Relaxed structures from a DFT study of the reaction SiHCl3(g) → SiCl3* + H* (dissociative adsorption) at the two atoms of one dimer (bare Si and bare Si) on clean Si(001)-2×1

They can include metastable forms and reference structures, such as a clean host or a free molecule. Learned potentials proposed many of the starting structures, and made any amorphous part.

A slab (Cl3H33Si113), relaxed in r2SCAN+rVV10 with the first 64 atoms held:
149
Lattice="15.3748 0 0 0 15.3748 0 0 0 27.5" pbc="T T F"
H 1.922 0.789 6
H 5.766 0.789 6
H 9.609 0.789 6
H 13.453 0.789 6
H 1.922 3.055 6
H 5.766 3.055 6
H 9.609 3.055 6
H 13.453 3.055 6
H 1.922 4.633 6
H 5.766 4.633 6
H 9.609 4.633 6
H 13.453 4.633 6
H 1.922 6.899 6
H 5.766 6.899 6
H 9.609 6.899 6
H 13.453 6.899 6
H 1.922 8.476 6
H 5.766 8.476 6
H 9.609 8.476 6
H 13.453 8.476 6
H 1.922 10.742 6
H 5.766 10.742 6
H 9.609 10.742 6
H 13.453 10.742 6
H 1.922 12.32 6
H 5.766 12.32 6
H 9.609 12.32 6
H 13.453 12.32 6
H 1.922 14.586 6
H 5.766 14.586 6
H 9.609 14.586 6
H 13.453 14.586 6
Si 1.922 1.922 6.968
Si 5.766 1.922 6.968
Si 9.609 1.922 6.968
Si 13.453 1.922 6.968
Si 1.922 5.766 6.968
Si 5.766 5.766 6.968
Si 9.609 5.766 6.968
Si 13.453 5.766 6.968
Si 1.922 9.609 6.968
Si 5.766 9.609 6.968
Si 9.609 9.609 6.968
Si 13.453 9.609 6.968
Si 1.922 13.453 6.968
Si 5.766 13.453 6.968
Si 9.609 13.453 6.968
Si 13.453 13.453 6.968
Si 0 1.922 8.327
Si 3.844 1.922 8.327
Si 7.687 1.922 8.327
Si 11.531 1.922 8.327
Si 0 5.766 8.327
Si 3.844 5.766 8.327
Si 7.687 5.766 8.327
Si 11.531 5.766 8.327
Si 0 9.609 8.327
Si 3.844 9.609 8.327
Si 7.687 9.609 8.327
Si 11.531 9.609 8.327
Si 0 13.453 8.327
Si 3.844 13.453 8.327
Si 7.687 13.453 8.327
Si 11.531 13.453 8.327
Si 3.86 0 9.686
Si 7.623 0 9.683
Si 11.546 0 9.684
Si 15.309 0 9.681
Si 3.91 3.843 9.682
Si 7.671 3.843 9.685
Si 11.594 3.844 9.683
Si 15.359 3.844 9.685
Si 3.859 7.687 9.686
Si 7.622 7.687 9.681
Si 11.547 7.687 9.684
Si 15.311 7.687 9.682
Si 3.91 11.531 9.682
Si 7.671 11.532 9.685
Si 11.594 11.53 9.683
Si 15.359 11.531 9.685
Si 1.889 0 10.939
Si 9.578 0 10.941
Si 1.955 3.844 10.939
Si 9.639 3.843 10.943
Si 1.89 7.687 10.942
Si 9.577 7.687 10.937
Si 1.955 11.531 10.939
Si 9.639 11.532 10.943
Si 5.736 0 11.143
Si 13.423 0 11.141
Si 5.796 3.842 11.143
Si 13.482 3.845 11.141
Si 5.736 7.687 11.141
Si 13.425 7.687 11.14
Si 5.796 11.533 11.143
Si 13.482 11.53 11.141
Si 1.921 1.922 12.265
Si 9.61 1.92 12.269
Si 1.924 5.764 12.269
Si 9.607 5.766 12.265
Si 1.925 9.611 12.268
Si 9.607 9.609 12.264
Si 1.921 13.453 12.266
Si 9.61 13.454 12.27
Si 13.452 1.923 12.548
Si 5.772 5.765 12.549
Si 13.454 5.767 12.549
Si 5.772 9.61 12.549
Si 13.454 9.607 12.55
Si 13.452 13.451 12.548
Si 5.765 1.92 12.555
Si 5.765 13.455 12.554
Si 0.104 1.813 13.8
Si 7.796 1.813 13.806
Si 3.733 2.027 13.805
Si 11.427 2.031 13.803
Si 3.744 5.653 13.8
Si 11.418 5.664 13.788
Si 0.106 5.871 13.803
Si 7.798 5.883 13.805
Si 0.107 9.503 13.803
Si 7.798 9.49 13.805
Si 3.744 9.723 13.8
Si 11.418 9.712 13.787
Si 3.734 13.349 13.805
Si 11.427 13.344 13.804
Si 0.104 13.56 13.8
Si 7.795 13.561 13.806
Si 2.837 0.001 14.537
Si 10.552 0 14.541
Si 0.988 3.842 14.537
Si 8.677 3.849 14.526
Si 2.87 7.688 14.524
Si 0.989 11.531 14.537
Si 8.676 11.524 14.526
Si 10.567 7.688 14.602
Si 10.897 3.853 15.249
Si 0.653 7.687 15.247
Si 10.896 11.522 15.248
Si 0.612 -0.001 15.266
Si 8.328 -0.001 15.262
Si 3.212 3.844 15.263
Si 8.297 7.687 15.296
Si 3.213 11.533 15.263
H 11.412 7.69 16.377
Cl 13.373 6.021 17.612
Si 12.24 7.691 17.638
Cl 13.378 9.358 17.608
Cl 10.965 7.694 19.198

A slab (Cl3H33Si113), relaxed in r2SCAN+rVV10 with the first 64 atoms held:
149
Lattice="15.3748 0 0 0 15.3748 0 0 0 27.5" pbc="T T F"
H 1.922 0.789 6
H 5.766 0.789 6
H 9.609 0.789 6
H 13.453 0.789 6
H 1.922 3.055 6
H 5.766 3.055 6
H 9.609 3.055 6
H 13.453 3.055 6
H 1.922 4.633 6
H 5.766 4.633 6
H 9.609 4.633 6
H 13.453 4.633 6
H 1.922 6.899 6
H 5.766 6.899 6
H 9.609 6.899 6
H 13.453 6.899 6
H 1.922 8.476 6
H 5.766 8.476 6
H 9.609 8.476 6
H 13.453 8.476 6
H 1.922 10.742 6
H 5.766 10.742 6
H 9.609 10.742 6
H 13.453 10.742 6
H 1.922 12.32 6
H 5.766 12.32 6
H 9.609 12.32 6
H 13.453 12.32 6
H 1.922 14.586 6
H 5.766 14.586 6
H 9.609 14.586 6
H 13.453 14.586 6
Si 1.922 1.922 6.968
Si 5.766 1.922 6.968
Si 9.609 1.922 6.968
Si 13.453 1.922 6.968
Si 1.922 5.766 6.968
Si 5.766 5.766 6.968
Si 9.609 5.766 6.968
Si 13.453 5.766 6.968
Si 1.922 9.609 6.968
Si 5.766 9.609 6.968
Si 9.609 9.609 6.968
Si 13.453 9.609 6.968
Si 1.922 13.453 6.968
Si 5.766 13.453 6.968
Si 9.609 13.453 6.968
Si 13.453 13.453 6.968
Si 0 1.922 8.327
Si 3.844 1.922 8.327
Si 7.687 1.922 8.327
Si 11.531 1.922 8.327
Si 0 5.766 8.327
Si 3.844 5.766 8.327
Si 7.687 5.766 8.327
Si 11.531 5.766 8.327
Si 0 9.609 8.327
Si 3.844 9.609 8.327
Si 7.687 9.609 8.327
Si 11.531 9.609 8.327
Si 0 13.453 8.327
Si 3.844 13.453 8.327
Si 7.687 13.453 8.327
Si 11.531 13.453 8.327
Si 3.861 0 9.686
Si 7.623 0 9.683
Si 11.546 0 9.684
Si 15.31 0 9.681
Si 3.91 3.843 9.683
Si 7.671 3.843 9.686
Si 11.594 3.844 9.683
Si 15.359 3.844 9.684
Si 3.859 7.687 9.686
Si 7.622 7.688 9.681
Si 11.547 7.687 9.684
Si 15.311 7.687 9.681
Si 3.909 11.531 9.683
Si 7.67 11.532 9.685
Si 11.594 11.53 9.682
Si 15.359 11.531 9.685
Si 1.889 0 10.939
Si 9.578 0 10.941
Si 1.955 3.844 10.939
Si 9.639 3.843 10.943
Si 1.89 7.688 10.942
Si 9.576 7.687 10.937
Si 1.954 11.531 10.941
Si 9.638 11.533 10.941
Si 5.737 0 11.144
Si 13.423 0 11.14
Si 5.796 3.843 11.145
Si 13.482 3.844 11.139
Si 5.737 7.687 11.142
Si 13.425 7.687 11.139
Si 5.795 11.532 11.145
Si 13.482 11.529 11.139
Si 1.921 1.922 12.266
Si 9.61 1.921 12.27
Si 1.924 5.765 12.268
Si 9.607 5.766 12.264
Si 1.923 9.61 12.27
Si 9.607 9.61 12.261
Si 1.921 13.453 12.266
Si 9.609 13.454 12.269
Si 13.452 1.923 12.547
Si 13.454 5.767 12.547
Si 13.454 9.607 12.548
Si 13.451 13.451 12.546
Si 5.767 1.92 12.556
Si 5.773 5.766 12.551
Si 5.772 9.609 12.552
Si 5.765 13.455 12.555
Si 0.103 1.812 13.799
Si 7.798 1.815 13.808
Si 3.734 2.027 13.806
Si 11.428 2.033 13.804
Si 3.743 5.656 13.8
Si 11.419 5.664 13.784
Si 0.106 5.868 13.801
Si 7.8 5.884 13.809
Si 0.104 9.498 13.805
Si 7.8 9.49 13.806
Si 3.741 9.72 13.803
Si 11.417 9.715 13.782
Si 3.734 13.35 13.806
Si 11.427 13.344 13.803
Si 0.103 13.557 13.798
Si 7.796 13.561 13.806
Si 2.837 0.001 14.538
Si 10.553 0.001 14.539
Si 0.989 3.84 14.536
Si 8.68 3.85 14.53
Si 2.864 7.687 14.53
Si 0.984 11.528 14.536
Si 8.678 11.525 14.525
Si 10.572 7.69 14.599
Si 10.902 3.855 15.25
Si 10.898 11.523 15.248
Si 8.331 0 15.263
Si 3.213 3.844 15.261
Si 0.643 7.681 15.253
Si 8.305 7.688 15.298
Si 3.207 11.533 15.261
Si 0.611 15.372 15.262
H 11.489 7.683 16.332
Cl 13.384 9.424 17.578
Si 12.205 7.787 17.656
Cl 13.294 6.103 17.875
Cl 10.801 7.96 19.09

A slab (Cl3H33Si113), relaxed in r2SCAN+rVV10 with the first 64 atoms held:
149
Lattice="15.3748 0 0 0 15.3748 0 0 0 27.5" pbc="T T F"
H 1.922 0.789 6
H 5.766 0.789 6
H 9.609 0.789 6
H 13.453 0.789 6
H 1.922 3.055 6
H 5.766 3.055 6
H 9.609 3.055 6
H 13.453 3.055 6
H 1.922 4.633 6
H 5.766 4.633 6
H 9.609 4.633 6
H 13.453 4.633 6
H 1.922 6.899 6
H 5.766 6.899 6
H 9.609 6.899 6
H 13.453 6.899 6
H 1.922 8.476 6
H 5.766 8.476 6
H 9.609 8.476 6
H 13.453 8.476 6
H 1.922 10.742 6
H 5.766 10.742 6
H 9.609 10.742 6
H 13.453 10.742 6
H 1.922 12.32 6
H 5.766 12.32 6
H 9.609 12.32 6
H 13.453 12.32 6
H 1.922 14.586 6
H 5.766 14.586 6
H 9.609 14.586 6
H 13.453 14.586 6
Si 1.922 1.922 6.968
Si 5.766 1.922 6.968
Si 9.609 1.922 6.968
Si 13.453 1.922 6.968
Si 1.922 5.766 6.968
Si 5.766 5.766 6.968
Si 9.609 5.766 6.968
Si 13.453 5.766 6.968
Si 1.922 9.609 6.968
Si 5.766 9.609 6.968
Si 9.609 9.609 6.968
Si 13.453 9.609 6.968
Si 1.922 13.453 6.968
Si 5.766 13.453 6.968
Si 9.609 13.453 6.968
Si 13.453 13.453 6.968
Si 0 1.922 8.327
Si 3.844 1.922 8.327
Si 7.687 1.922 8.327
Si 11.531 1.922 8.327
Si 0 5.766 8.327
Si 3.844 5.766 8.327
Si 7.687 5.766 8.327
Si 11.531 5.766 8.327
Si 0 9.609 8.327
Si 3.844 9.609 8.327
Si 7.687 9.609 8.327
Si 11.531 9.609 8.327
Si 0 13.453 8.327
Si 3.844 13.453 8.327
Si 7.687 13.453 8.327
Si 11.531 13.453 8.327
Si 3.861 0 9.686
Si 7.625 0 9.684
Si 11.546 -0.001 9.685
Si 15.31 0 9.682
Si 3.908 3.843 9.681
Si 7.672 3.844 9.685
Si 11.597 3.844 9.679
Si 15.359 3.844 9.685
Si 3.86 7.687 9.686
Si 7.625 7.687 9.684
Si 11.548 7.688 9.684
Si 15.31 7.687 9.682
Si 3.908 11.531 9.682
Si 7.67 11.531 9.685
Si 11.594 11.531 9.682
Si 15.358 11.531 9.685
Si 1.89 0 10.939
Si 9.58 0.002 10.945
Si 1.954 3.843 10.939
Si 9.643 3.844 10.936
Si 1.89 7.687 10.941
Si 9.581 7.687 10.941
Si 1.953 11.531 10.94
Si 9.639 11.532 10.941
Si 5.738 0 11.144
Si 13.423 0.001 11.141
Si 5.793 3.843 11.141
Si 13.481 3.843 11.14
Si 5.737 7.688 11.143
Si 13.423 7.684 11.141
Si 5.793 11.534 11.144
Si 13.48 11.53 11.14
Si 1.921 1.922 12.267
Si 9.61 1.925 12.265
Si 1.923 5.764 12.268
Si 9.613 5.765 12.262
Si 1.919 9.609 12.268
Si 9.607 9.61 12.266
Si 1.919 13.454 12.267
Si 9.609 13.452 12.27
Si 13.448 1.923 12.549
Si 5.766 5.764 12.549
Si 13.45 9.607 12.546
Si 13.451 13.452 12.546
Si 5.767 1.923 12.553
Si 13.447 5.762 12.55
Si 5.762 9.612 12.551
Si 5.766 13.454 12.555
Si 0.103 1.814 13.8
Si 7.807 1.824 13.787
Si 3.735 2.029 13.804
Si 11.421 2.037 13.804
Si 11.421 5.642 13.809
Si 3.739 5.659 13.804
Si 0.103 5.867 13.799
Si 7.807 5.863 13.778
Si 0.101 9.499 13.801
Si 7.791 9.506 13.801
Si 3.733 9.719 13.805
Si 11.423 9.71 13.799
Si 3.732 13.349 13.805
Si 11.426 13.344 13.803
Si 0.102 13.56 13.8
Si 7.795 13.564 13.81
Si 2.843 0.002 14.538
Si 10.546 0.004 14.529
Si 0.99 3.841 14.538
Si 2.851 7.688 14.537
Si 10.539 7.676 14.523
Si 0.979 11.53 14.537
Si 8.685 11.534 14.539
Si 8.627 3.846 14.646
Si 8.313 7.681 15.24
Si 0.617 0 15.262
Si 8.325 0.013 15.252
Si 3.215 3.844 15.264
Si 10.921 3.836 15.299
Si 0.625 7.683 15.256
Si 3.202 11.534 15.26
Si 10.91 11.526 15.259
Cl 7.359 3.837 16.988
H 9.519 5.682 17.535
Si 8.628 4.826 18.319
Cl 9.644 3.428 19.36
Cl 7.44 5.906 19.545
